Relaxed surfaces of AgK2 (I4/mcm)

Miller indices refer to the conventional cell with roughly a = 8.9 Å, c = 6.4 Å. A slab's termination, or an adsorbate's site, needn't be the most stable one. Unless it was free, the lattice is the bulk crystal's, which may come from another functional.

A (101) slab (6 Ag and 12 K atoms), relaxed in r2SCAN:
18
Lattice="7.0514 0 0 1.2563 6.9385 0 0 0 28.7648" pbc="T T F"
K 2.456 5.697 7.149
K 5.838 2.64 7.753
Ag 1.916 1.634 8.805
K 5.795 6.714 10.012
K 2.336 4.138 10.864
Ag 0.659 0.559 10.987
K 6.246 3.179 12.651
Ag 7.683 6.423 13.233
K 2.998 0.414 13.468
K 2.797 4.426 15.297
Ag 6.42 5.356 15.532
K 6.6 1.662 16.114
Ag 5.136 4.281 17.778
K 3.459 0.703 17.901
K 1.256 5.065 18.753
Ag 3.879 3.206 19.96
K 7.008 2.2 21.012
K 4.596 6.081 21.616
